Relaxed structures: Pnma GeS(100) on Fm-3m LiF(100)

4 cells of GeS(100) on 8 of LiF(100), with [01-1] along [011]; the film is strained by +2.3% and −3.2% in the plane and +0.4% along its normal. The learned potential PET-MAD placed the film on the substrate, for up to three pairs of terminations. DFT then relaxed up to 6 Å on each side of the interface, with the rest of the substrate held and the rest of the film rigid, and the same atoms of each slab alone.

The interface (72 F, 40 Ge, 72 Li and 40 S atoms), relaxed in r2SCAN+rVV10:
224
Lattice="-5.6093 0 0 -2.8046 -11.2186 0 0 0 56" pbc="T T F"
F -7.007 -9.817 6.619
F -4.202 -9.817 6.619
F -7.007 -7.012 6.619
F -4.202 -7.012 6.619
F -4.202 -4.207 6.619
F -1.398 -4.207 6.619
F -4.202 -1.403 6.619
F -1.398 -1.403 6.619
Li -5.608 -8.416 6.701
Li -2.803 -8.416 6.701
Li -5.608 -5.611 6.701
Li -2.803 -5.611 6.701
Li -5.608 -2.807 6.701
Li -2.803 -2.807 6.701
Li -5.608 -0.002 6.701
Li -2.803 -0.002 6.701
Li -7.007 -9.815 8.635
Li -4.203 -9.815 8.635
F -5.607 -8.415 8.646
F -2.802 -8.415 8.646
Li -7.007 -7.01 8.635
Li -4.203 -7.01 8.635
F -5.607 -5.61 8.646
F -2.802 -5.61 8.646
Li -4.203 -4.205 8.635
Li -1.398 -4.205 8.635
F -5.607 -2.805 8.646
F -2.802 -2.805 8.646
Li -4.203 -1.401 8.635
Li -1.398 -1.401 8.635
F -5.607 -0.001 8.646
F -2.802 -0.001 8.646
F -7.012 -9.816 10.635
F -4.207 -9.816 10.635
Li -5.609 -8.414 10.635
Li -2.805 -8.414 10.635
F -7.012 -7.012 10.635
F -4.207 -7.012 10.635
Li -5.609 -5.609 10.635
Li -2.805 -5.609 10.635
F -4.207 -4.207 10.635
F -1.402 -4.207 10.635
Li -5.609 -2.805 10.635
Li -2.805 -2.805 10.635
F -4.207 -1.402 10.635
F -1.402 -1.402 10.635
Li -2.805 0 10.635
Li 0 0 10.635
Li -7.012 -9.816 12.618
Li -4.207 -9.816 12.618
F -5.609 -8.414 12.618
F -2.805 -8.414 12.618
Li -7.012 -7.012 12.618
Li -4.207 -7.012 12.618
F -5.609 -5.609 12.618
F -2.805 -5.609 12.618
Li -4.207 -4.207 12.618
Li -1.402 -4.207 12.618
F -5.609 -2.805 12.618
F -2.805 -2.805 12.618
Li -4.207 -1.402 12.618
Li -1.402 -1.402 12.618
F -2.805 0 12.618
F 0 0 12.618
F -7.012 -9.816 14.601
F -4.207 -9.816 14.601
Li -5.609 -8.414 14.601
Li -2.805 -8.414 14.601
F -7.012 -7.012 14.601
F -4.207 -7.012 14.601
Li -5.609 -5.609 14.601
Li -2.805 -5.609 14.601
F -4.207 -4.207 14.601
F -1.402 -4.207 14.601
Li -5.609 -2.805 14.601
Li -2.805 -2.805 14.601
F -4.207 -1.402 14.601
F -1.402 -1.402 14.601
Li -2.805 0 14.601
Li 0 0 14.601
Li -7.012 -9.816 16.584
Li -4.207 -9.816 16.584
F -5.609 -8.414 16.584
F -2.805 -8.414 16.584
Li -7.012 -7.012 16.584
Li -4.207 -7.012 16.584
F -5.609 -5.609 16.584
F -2.805 -5.609 16.584
Li -4.207 -4.207 16.584
Li -1.402 -4.207 16.584
F -5.609 -2.805 16.584
F -2.805 -2.805 16.584
Li -4.207 -1.402 16.584
Li -1.402 -1.402 16.584
F -2.805 0 16.584
F 0 0 16.584
F -7.011 -9.819 18.575
F -4.207 -9.82 18.574
Li -5.608 -8.417 18.571
Li -2.805 -8.418 18.573
F -7.01 -7.015 18.573
F -4.205 -7.015 18.572
Li -5.61 -5.614 18.572
Li -2.806 -5.612 18.568
F -4.21 -4.208 18.572
F -1.404 -4.208 18.571
Li -5.614 -2.805 18.569
Li -2.809 -2.806 18.572
F -4.21 -1.404 18.574
F -1.406 -1.403 18.574
Li -2.808 -0.001 18.573
Li -0.002 -0.002 18.573
F -2.804 -5.613 20.547
Li -7.012 -9.818 20.573
Li -4.205 -9.824 20.574
F -5.603 -8.42 20.555
F -2.799 -8.422 20.564
Li -7.008 -7.02 20.566
Li -4.2 -7.017 20.567
F -5.607 -5.616 20.559
Li -4.217 -4.21 20.562
Li -1.405 -4.212 20.563
F -5.62 -2.806 20.553
F -2.814 -2.808 20.562
Li -4.214 -1.407 20.571
Li -1.416 -1.401 20.567
F -2.811 -0.005 20.565
F -0.004 -0.004 20.564
Li -8.406 -11.212 22.519
Li -5.581 -8.405 22.49
Li -5.607 -5.622 22.545
Li -2.8 -5.609 22.468
F -1.413 -4.215 22.54
Li -5.644 -2.811 22.49
Li -2.816 -2.808 22.535
Li -2.831 -0.012 22.537
F -7.002 -9.818 22.583
F -4.207 -9.829 22.569
Li -2.801 -8.429 22.555
F -6.997 -7.026 22.564
F -4.183 -7.014 22.557
F -4.221 -4.218 22.57
F -4.235 -1.416 22.558
F -1.425 -1.407 22.586
Ge -5.699 -8.857 25.42
Ge -0.728 -0.449 25.427
Ge -2.193 -6.058 25.459
Ge -4.226 -3.265 25.467
S -2.43 -8.439 25.704
S -4.531 -5.633 25.741
S -0.952 -2.819 25.715
S -3.067 -0.02 25.68
S -5.245 -8.463 27.764
S -1.733 -5.643 27.795
S -3.783 -2.826 27.805
S -0.288 -0.035 27.773
Ge -3.555 -0.436 28.05
Ge -2.902 -8.868 28.06
Ge -5.01 -6.079 28.085
Ge -1.452 -3.255 28.075
Ge -6.498 -9.565 30.736
Ge -2.993 -6.76 30.736
Ge -5.096 -3.955 30.736
Ge -1.59 -1.151 30.736
S -4.17 -9.981 31.025
S -6.274 -7.176 31.025
S -2.768 -4.372 31.025
S -4.872 -1.567 31.025
S -6.975 -9.969 33.103
S -3.469 -7.165 33.103
S -5.573 -4.36 33.103
S -2.067 -1.555 33.103
Ge -3.695 -9.556 33.387
Ge -5.799 -6.751 33.387
Ge -2.293 -3.946 33.387
Ge -4.397 -1.142 33.387
Ge -5.643 -8.851 36.012
Ge -2.137 -6.046 36.012
Ge -4.24 -3.241 36.012
Ge -0.735 -0.437 36.012
S -2.362 -8.436 36.323
S -4.466 -5.631 36.323
S -0.96 -2.826 36.323
S -3.064 -0.022 36.323
S -5.17 -8.428 38.373
S -1.664 -5.624 38.373
S -3.767 -2.819 38.373
S -0.262 -0.014 38.373
Ge -2.84 -8.844 38.685
Ge -4.943 -6.039 38.685
Ge -1.438 -3.234 38.685
Ge -3.541 -0.43 38.685
Ge -6.498 -9.565 41.301
Ge -2.993 -6.76 41.301
Ge -5.096 -3.955 41.301
Ge -1.59 -1.151 41.301
S -4.17 -9.981 41.589
S -6.274 -7.176 41.589
S -2.768 -4.372 41.589
S -4.872 -1.567 41.589
S -6.975 -9.969 43.667
S -3.469 -7.165 43.667
S -5.573 -4.36 43.667
S -2.067 -1.555 43.667
Ge -3.695 -9.556 43.951
Ge -5.799 -6.751 43.951
Ge -2.293 -3.946 43.951
Ge -4.397 -1.142 43.951
Ge -5.594 -8.776 46.706
Ge -2.088 -5.972 46.706
Ge -4.191 -3.167 46.706
Ge -0.686 -0.362 46.706
S -5.82 -11.163 47.021
S -2.314 -8.359 47.021
S -4.418 -5.554 47.021
S -0.912 -2.749 47.021
S -3.007 -11.153 49.038
S -5.11 -8.348 49.038
S -1.604 -5.543 49.038
S -3.708 -2.739 49.038
Ge -2.775 -8.772 49.367
Ge -4.878 -5.967 49.367
Ge -1.372 -3.162 49.367
Ge -3.476 -0.358 49.367

The strained slab of Pnma GeS(100) alone (40 Ge and 40 S atoms), relaxed in r2SCAN+rVV10:
80
Lattice="-5.6093 0 0 -2.8046 -11.2186 0 0 0 38.4" pbc="T T F"
Ge -5.639 -8.859 7.225
Ge -2.134 -6.055 7.225
Ge -4.237 -3.25 7.225
Ge -0.732 -0.446 7.226
S -2.359 -8.431 7.525
S -4.463 -5.625 7.525
S -0.957 -2.822 7.525
S -3.061 -0.016 7.525
S -5.173 -8.441 9.565
S -1.667 -5.636 9.564
S -3.771 -2.832 9.565
S -0.264 -0.027 9.565
Ge -2.844 -8.866 9.869
Ge -4.947 -6.062 9.869
Ge -1.442 -3.257 9.869
Ge -3.545 -0.453 9.869
Ge -6.537 -9.624 12.585
Ge -3.031 -6.819 12.585
Ge -5.135 -4.015 12.585
Ge -1.629 -1.21 12.585
S -4.209 -10.04 12.873
S -6.313 -7.236 12.873
S -2.807 -4.431 12.873
S -4.91 -1.627 12.873
S -7.014 -10.029 14.951
S -3.508 -7.224 14.951
S -5.612 -4.419 14.951
S -2.106 -1.615 14.951
Ge -3.734 -9.615 15.235
Ge -5.838 -6.811 15.235
Ge -2.332 -4.006 15.235
Ge -4.435 -1.201 15.235
Ge -5.681 -8.91 17.86
Ge -2.176 -6.106 17.86
Ge -4.279 -3.301 17.86
Ge -0.773 -0.496 17.86
S -2.401 -8.495 18.171
S -4.505 -5.691 18.171
S -0.999 -2.886 18.171
S -3.102 -0.081 18.171
S -5.208 -8.488 20.221
S -1.702 -5.683 20.221
S -3.806 -2.878 20.221
S -0.3 -0.074 20.221
Ge -2.878 -8.903 20.533
Ge -4.982 -6.099 20.533
Ge -1.476 -3.294 20.533
Ge -3.58 -0.489 20.533
Ge -6.537 -9.624 23.149
Ge -3.031 -6.819 23.149
Ge -5.135 -4.015 23.149
Ge -1.629 -1.21 23.149
S -4.209 -10.04 23.437
S -6.313 -7.236 23.437
S -2.807 -4.431 23.437
S -4.91 -1.627 23.437
S -7.014 -10.029 25.516
S -3.508 -7.224 25.516
S -5.612 -4.419 25.516
S -2.106 -1.615 25.516
Ge -3.734 -9.615 25.799
Ge -5.838 -6.811 25.799
Ge -2.332 -4.006 25.799
Ge -4.435 -1.201 25.799
Ge -5.632 -8.836 28.554
Ge -2.127 -6.031 28.554
Ge -4.23 -3.227 28.554
Ge -0.724 -0.422 28.554
S -2.353 -8.418 28.869
S -4.456 -5.614 28.869
S -0.95 -2.809 28.869
S -3.054 -0.004 28.869
S -3.045 -11.212 30.886
S -5.149 -8.408 30.886
S -1.643 -5.603 30.886
S -3.747 -2.798 30.886
Ge -2.813 -8.831 31.215
Ge -4.917 -6.026 31.215
Ge -1.411 -3.222 31.215
Ge -3.514 -0.417 31.215
